Relaxed surfaces of KW4N6 (Pmm2)

Miller indices refer to the conventional cell with roughly a = 5.8 Å, b = 9.7 Å, c = 5.0 Å. A slab's termination, or an adsorbate's site, needn't be the most stable one. Unless it was free, the lattice is the bulk crystal's, which may come from another functional.

A (010) slab (4 K, 24 N and 16 W atoms), relaxed in RPBE:
44
Lattice="5.0525 0 0 0 11.6642 0 0 0 25.4567" pbc="T T F"
K 3.418 3.113 8.085
K 0.89 10.152 8.085
N 0.04 0.07 10.094
N 2.567 1.53 10.094
N 0.043 2.988 10.098
N 2.56 4.448 10.107
N 0.033 5.898 10.105
N 2.559 7.366 10.105
N 0.034 8.816 10.107
N 2.569 10.277 10.098
W 1.724 0.076 11.286
W 4.25 1.525 11.286
W 1.718 2.983 11.285
W 4.25 4.446 11.285
W 1.717 5.905 11.252
W 4.244 7.359 11.252
W 1.723 8.819 11.285
W 4.245 10.282 11.285
N 0.039 0.073 12.726
N 2.565 1.527 12.726
N 0.034 2.984 12.728
N 2.56 4.449 12.729
N 0.039 5.905 12.731
N 2.565 7.359 12.731
N 0.034 8.816 12.729
N 2.56 10.281 12.727
W 1.717 0.073 14.205
W 4.244 1.527 14.205
W 1.723 2.987 14.172
W 4.245 4.45 14.172
W 1.724 5.908 14.171
W 4.25 7.357 14.171
W 1.718 8.815 14.172
W 4.25 10.278 14.172
N 0.034 2.984 15.35
N 2.56 10.28 15.35
N 0.033 0.066 15.352
N 2.559 1.534 15.352
N 2.569 4.445 15.358
N 0.04 5.902 15.363
N 2.567 7.363 15.363
N 0.043 8.82 15.358
K 0.89 4.32 17.371
K 3.418 8.945 17.372

A (010) slab with O added as an adsorbate (8 K, 48 N, 1 O and 32 W atoms), relaxed in RPBE with the first 52 atoms held:
89
Lattice="10.105 0 0 0 11.6642 0 0 0 25.4567" pbc="T T F"
K 3.418 3.113 6.835
K 8.47 3.113 6.835
K 0.89 10.152 6.835
K 5.943 10.152 6.835
N 0.04 0.07 8.844
N 5.093 0.07 8.844
N 2.567 1.53 8.844
N 7.619 1.53 8.844
N 0.043 2.988 8.848
N 5.095 2.988 8.848
N 2.569 10.277 8.848
N 7.621 10.277 8.848
N 2.56 4.448 8.857
N 7.612 4.448 8.857
N 0.033 5.898 8.855
N 5.085 5.898 8.855
N 2.559 7.366 8.855
N 7.612 7.366 8.855
N 0.034 8.816 8.857
N 5.086 8.816 8.857
W 1.724 0.076 10.036
W 6.777 0.076 10.036
W 4.25 1.525 10.036
W 9.303 1.525 10.036
W 1.718 2.983 10.035
W 6.771 2.983 10.035
W 4.25 4.446 10.035
W 9.302 4.446 10.035
W 1.717 5.905 10.002
W 6.77 5.905 10.002
W 4.244 7.359 10.002
W 9.296 7.359 10.002
W 1.723 8.819 10.035
W 6.776 8.819 10.035
W 4.245 10.282 10.035
W 9.297 10.282 10.035
N 0.039 0.073 11.476
N 5.092 0.073 11.476
N 2.565 1.527 11.476
N 7.618 1.527 11.476
N 0.034 2.984 11.478
N 5.087 2.984 11.478
N 2.56 4.449 11.479
N 7.613 4.449 11.479
N 0.039 5.905 11.481
N 5.092 5.905 11.481
N 2.565 7.359 11.481
N 7.618 7.359 11.481
N 0.034 8.816 11.479
N 5.087 8.816 11.479
N 2.56 10.281 11.477
N 7.613 10.281 11.477
W 6.748 0.072 12.893
W 1.746 2.997 12.936
W 6.783 2.99 12.887
W 9.299 4.442 12.911
W 4.249 4.459 12.889
W 1.708 5.907 12.894
W 6.779 5.908 12.923
W 4.254 7.348 12.89
W 9.304 7.362 12.914
W 1.736 8.803 12.928
W 6.779 8.813 12.896
W 4.249 10.253 12.931
W 9.274 10.296 12.929
W 9.26 1.512 12.969
W 4.244 1.556 12.968
N 5.009 0.064 14.093
N 7.613 1.529 14.071
N 0.071 2.93 14.099
N 5.084 2.976 14.068
N 2.556 4.445 14.076
N 7.631 4.438 14.113
N 0.037 5.904 14.118
N 5.09 5.904 14.118
N 2.556 7.367 14.08
N 7.624 7.369 14.121
N 5.089 8.827 14.074
N 0.066 8.871 14.101
N 7.609 10.281 14.071
N 10.044 0.066 14.219
N 2.593 1.62 14.228
N 2.599 10.214 14.178
W 1.711 0.071 14.835
K 0.851 4.339 16.129
K 5.958 4.299 16.111
K 8.499 8.971 16.135
K 3.496 8.829 16.214
O 1.75 11.593 16.616

A (010) slab (8 K, 48 N and 32 W atoms), relaxed in RPBE with the first 52 atoms held:
88
Lattice="10.105 0 0 0 11.6642 0 0 0 25.4567" pbc="T T F"
K 3.418 3.113 6.835
K 8.47 3.113 6.835
K 0.89 10.152 6.835
K 5.943 10.152 6.835
N 0.04 0.07 8.844
N 5.093 0.07 8.844
N 2.567 1.53 8.844
N 7.619 1.53 8.844
N 0.043 2.988 8.848
N 5.095 2.988 8.848
N 2.569 10.277 8.848
N 7.621 10.277 8.848
N 2.56 4.448 8.857
N 7.612 4.448 8.857
N 0.033 5.898 8.855
N 5.085 5.898 8.855
N 2.559 7.366 8.855
N 7.612 7.366 8.855
N 0.034 8.816 8.857
N 5.086 8.816 8.857
W 1.724 0.076 10.036
W 6.777 0.076 10.036
W 4.25 1.525 10.036
W 9.303 1.525 10.036
W 1.718 2.983 10.035
W 6.771 2.983 10.035
W 4.25 4.446 10.035
W 9.302 4.446 10.035
W 1.717 5.905 10.002
W 6.77 5.905 10.002
W 4.244 7.359 10.002
W 9.296 7.359 10.002
W 1.723 8.819 10.035
W 6.776 8.819 10.035
W 4.245 10.282 10.035
W 9.297 10.282 10.035
N 0.039 0.073 11.476
N 5.092 0.073 11.476
N 2.565 1.527 11.476
N 7.618 1.527 11.476
N 0.034 2.984 11.478
N 5.087 2.984 11.478
N 2.56 4.449 11.479
N 7.613 4.449 11.479
N 0.039 5.905 11.481
N 5.092 5.905 11.481
N 2.565 7.359 11.481
N 7.618 7.359 11.481
N 0.034 8.816 11.479
N 5.087 8.816 11.479
N 2.56 10.281 11.477
N 7.613 10.281 11.477
W 6.759 0.072 12.925
W 4.236 1.525 12.944
W 1.729 2.979 12.924
W 6.78 2.982 12.906
W 4.247 4.45 12.909
W 9.299 4.442 12.916
W 1.716 5.906 12.906
W 6.778 5.906 12.924
W 4.254 7.352 12.899
W 9.305 7.362 12.917
W 1.725 8.823 12.928
W 6.777 8.818 12.908
W 4.24 10.278 12.929
W 9.308 10.288 12.923
W 9.296 1.52 12.95
N 5.101 0.066 14.099
N 7.619 1.535 14.079
N 0.034 2.993 14.1
N 5.092 2.981 14.076
N 7.622 4.444 14.107
N 2.561 4.455 14.086
N 0.035 5.903 14.112
N 5.089 5.902 14.116
N 2.562 7.344 14.087
N 7.618 7.361 14.112
N 0.039 8.808 14.107
N 5.11 8.812 14.083
N 7.618 10.274 14.079
W 1.72 0.075 14.257
N 9.965 0.065 14.265
N 2.641 1.691 14.266
N 2.651 10.121 14.266
K 5.968 4.265 16.118
K 0.875 4.359 16.121
K 8.468 8.939 16.124
K 3.61 8.55 16.182
